Relaxed point defects in CaTlBi2 (P4/mmm)

Each is one defect in a periodic cell, named by the atoms that it adds and removes. Nearby atoms may have rearranged, and its site needn't be the most stable one. Unless it was free, the lattice is the bulk crystal's, which may come from another functional.

One interstitial H atom (Bi16Ca8HTl8), relaxed in r2SCAN with the lattice free:
33
Lattice="-0.0008 -9.7986 -0.0001 -4.9728 -4.8991 10.0921 -19.89 0.0013 20.1844" pbc="T T T"
Bi -2.47 -9.78 2.546
Bi -2.47 -4.888 2.546
Bi -5.021 -2.435 7.313
Bi -7.443 -9.787 7.575
Bi -4.972 -7.334 7.624
Bi -7.442 -4.881 7.575
Tl -7.34 -7.334 10.106
Tl -7.578 -2.434 10.106
Bi -9.931 -7.334 12.568
Bi -9.898 -12.233 12.654
Tl -12.46 -7.333 15.047
Ca -9.967 -9.794 15.071
Ca -9.966 -4.873 15.072
Tl -12.424 -12.233 15.178
Ca -14.939 -9.772 15.233
Ca -14.939 -4.895 15.233
Bi -14.904 -12.233 17.737
Bi -14.871 -7.333 17.651
Ca -14.958 -14.617 20.198
Ca -14.957 -9.849 20.198
Ca -19.882 -9.477 20.199
H -19.296 -7.333 20.199
Tl -17.184 -7.333 20.199
Ca -19.882 -5.188 20.199
Tl -17.516 -2.434 20.199
Bi -17.454 -9.755 22.712
Bi -17.454 -4.911 22.712
Bi -19.889 -2.434 22.681
Bi -19.939 -7.333 22.992
Tl -22.369 -12.232 25.219
Tl -22.405 -7.333 25.35
Bi -22.427 -14.654 27.777
Bi -22.426 -9.81 27.777
